Relaxed structures from a DFT study of these cases:
- tricarbonyl(trimethylenemethane)ruthenium adsorbed on a full inhibitor layer of butanoic acid (bound by nPrCOOH + OH* → C4H7O2* + H2O; 3.4 per nm²) on amorphous SiO2 with 4.1 OH per nm²
- the reaction O-H* + Ru(tmm)(CO)3 → O-Ru(CO)3(tmm·H)* (Ru(tmm)(CO)3 = tricarbonyl(trimethylenemethane)ruthenium) at a full inhibitor layer of butanoic acid (bound by nPrCOOH + OH* → C4H7O2* + H2O; 3.4 per nm²) on amorphous SiO2 with 4.1 OH per nm²
- the reaction Ru(tmm)(CO)3 → Ru(tmm)(CO)2* + CO (Ru(tmm)(CO)3 = tricarbonyl(trimethylenemethane)ruthenium) at a full inhibitor layer of butanoic acid (bound by nPrCOOH + OH* → C4H7O2* + H2O; 3.4 per nm²) on amorphous SiO2 with 4.1 OH per nm²
- the reaction [C4H7O2]* + Ru(tmm)(CO)3 → [C4H7O2]Ru(tmm)(CO)2* + CO (Ru(tmm)(CO)3 = tricarbonyl(trimethylenemethane)ruthenium) at a full inhibitor layer of butanoic acid (bound by nPrCOOH + OH* → C4H7O2* + H2O; 3.4 per nm²) on amorphous SiO2 with 4.1 OH per nm²
- tricarbonyl(trimethylenemethane)ruthenium adsorbed on a full inhibitor layer of butanoic acid (bound by nPrCOOH + OH* → C4H7O2* + H2O; 3.4 per nm²), less one molecule per cell, on amorphous SiO2 with 4.1 OH per nm²
- the reaction O-H* + Ru(tmm)(CO)3 → O-Ru(CO)3(tmm·H)* (Ru(tmm)(CO)3 = tricarbonyl(trimethylenemethane)ruthenium) at a full inhibitor layer of butanoic acid (bound by nPrCOOH + OH* → C4H7O2* + H2O; 3.4 per nm²), less one molecule per cell, on amorphous SiO2 with 4.1 OH per nm²
- the reaction Ru(tmm)(CO)3 → Ru(tmm)(CO)2* + CO (Ru(tmm)(CO)3 = tricarbonyl(trimethylenemethane)ruthenium) at a full inhibitor layer of butanoic acid (bound by nPrCOOH + OH* → C4H7O2* + H2O; 3.4 per nm²), less one molecule per cell, on amorphous SiO2 with 4.1 OH per nm²
- the reaction [C4H7O2]* + Ru(tmm)(CO)3 → [C4H7O2]Ru(tmm)(CO)2* + CO (Ru(tmm)(CO)3 = tricarbonyl(trimethylenemethane)ruthenium) at a full inhibitor layer of butanoic acid (bound by nPrCOOH + OH* → C4H7O2* + H2O; 3.4 per nm²), less one molecule per cell, on amorphous SiO2 with 4.1 OH per nm²

They can include metastable forms and reference structures, such as a clean host or a free molecule. Learned potentials proposed many of the starting structures, and made any amorphous part.

A slab (C22H42O66RuSi29), relaxed in r2SCAN+rVV10 with the first 34 atoms held:
160
Lattice="12.0481 0 0 -0.1842 12.0409 0 0 0 30" pbc="T T F"
H 6.495 8.504 6
H 1.397 2.37 6.221
H 5.891 4.253 6.189
H 11.44 11.547 6.236
O 0.269 11.591 6.618
O 0.771 2.226 6.933
O 8.161 3.645 7.092
H 10.633 4.226 7.212
Si 6.606 3.958 7.436
Si 6.571 8.685 7.449
Si 0.771 0.764 7.654
O 7.192 10.182 7.744
H 2.94 4.14 7.884
Si 9.444 3.98 8.027
O 5.941 2.668 8.148
O 7.549 7.546 8.092
O 5.076 8.57 8.086
O 2.237 0.405 8.21
O 6.488 5.182 8.481
O 9.145 0.083 8.704
O 11.695 0.874 8.784
O 9.067 5.368 8.81
O 3.884 10.753 8.875
O 9.703 2.679 8.951
Si 7.654 6.183 8.968
Si 7.948 10.878 9.001
Si 3.326 0.06 9.346
Si 10.2 1.178 9.301
Si 4.285 9.267 9.312
O 8.806 9.659 9.647
O 2.968 8.441 9.835
O 6.863 11.426 10.101
O 5.329 9.28 10.562
O 2.308 11.819 10.685
Si 3.015 4.297 9.33
O 3.039 5.893 9.453
O 4.473 1.159 9.657
Si 5.363 2.51 9.662
O 4.375 3.734 9.993
O 1.793 3.624 10.162
O 7.314 6.459 10.52
Si 2.865 7.019 10.565
O 6.542 2.619 10.775
O 10.331 1.101 10.908
O 1.409 6.784 11.247
Si 9.2 9.478 11.211
O 10.683 10.019 11.451
O 11.718 3.267 11.564
O 4.136 7.031 11.584
Si 1.286 3.318 11.672
O 9.025 7.964 11.736
Si 7.105 11.477 11.716
O 9.025 3.162 11.811
Si 10.441 2.354 11.94
Si 4.981 8.395 11.921
Si 7.579 2.432 12.006
Si 7.683 7.08 11.956
Si 1.996 0.299 12.129
O 7.936 0.859 12.064
O 8.167 10.342 12.089
O 1.97 1.94 12.222
O 0.293 11.86 12.275
O 6.416 7.941 12.523
O 1.649 4.586 12.659
Si 1.133 6.136 12.705
Si 11.41 10.651 12.749
O 5.879 11.287 12.761
O 3.997 9.247 12.873
O 8.043 5.927 13.02
O 2.744 11.604 13.229
O 11.64 6.186 13.256
O 0.257 9.412 13.281
O 10.748 1.829 13.44
O 6.986 2.79 13.468
O 1.873 7.186 13.714
O 10.295 11.261 13.777
Si 3.35 10.281 13.947
Si 1.115 8.518 14.313
Si 10.198 0.686 14.438
Si 5.899 11.346 14.406
Si 8.52 5.657 14.525
O 9.007 4.141 14.697
O 8.69 1.097 14.803
Si 11.322 6.525 14.83
O 6.146 0.813 14.924
Si 7.298 1.951 14.852
H 3.695 2.743 14.914
O 2.282 9.47 14.866
O 7.204 10.483 14.912
O 4.522 10.727 14.945
O 9.73 6.638 15.013
H 1.236 2.695 15.178
O 0.685 11.906 15.246
H 2.474 4.92 15.252
O -0.002 7.893 15.329
H 9.701 3.967 15.39
O 7.175 6.109 15.417
H 9.295 9.196 15.445
O 0.054 5.36 15.686
C 3.772 3.312 15.845
H 4.678 3.915 15.785
H 5.145 7.749 15.846
O 10.936 0.656 15.918
C -0.039 4.076 16.037
H 4.412 6.158 15.96
C 0.096 0.1 16.146
C 1.266 3.344 16.067
C 2.538 4.179 16.052
C 7.43 9.897 16.125
O 7.077 2.784 16.206
O 10.943 3.546 16.279
C 8.894 9.666 16.348
H 9.352 10.662 16.381
H 7.731 3.423 16.506
C 4.789 6.995 16.552
H 2.918 0.405 16.664
H 3.913 2.598 16.657
C 7.112 5.92 16.731
H 2.814 7.853 16.819
H 1.237 2.659 16.919
O 6.541 9.615 16.884
H 2.611 4.743 16.987
O 8.007 5.279 17.28
H 1.581 10.296 17.262
C 5.948 6.531 17.424
C 3.683 7.582 17.417
H 8.732 7.921 17.606
H 10.316 8.648 17.555
C 9.249 8.886 17.606
C 0.141 11.848 17.597
C 2.86 0.055 17.695
H 4.033 8.486 17.922
C 1.476 11.18 17.896
H 11.347 11.226 17.92
H 3.61 11.575 17.912
H 6.353 7.388 17.978
H 0.192 0.746 18.148
H 5.625 5.811 18.182
H 3.353 6.872 18.18
H 2.802 0.927 18.353
O 9.606 1.853 18.691
O 11.536 5.866 18.735
C 9.277 2.95 18.815
C 10.472 5.446 18.896
C 8.946 9.634 18.899
H 9.406 10.626 18.899
H 1.452 10.824 18.929
H 7.874 9.773 19.034
Ru 8.788 4.709 19.287
H 9.332 9.086 19.759
H 5.991 4.578 19.997
H 7.059 6.846 20.163
C 6.904 4.164 20.408
C 7.937 6.359 20.572
H 6.858 3.124 20.706
H 8.679 7.012 21.012
C 7.813 5.031 21.079
C 9.079 4.416 21.395
H 9.084 3.379 21.709
H 9.856 5.033 21.83
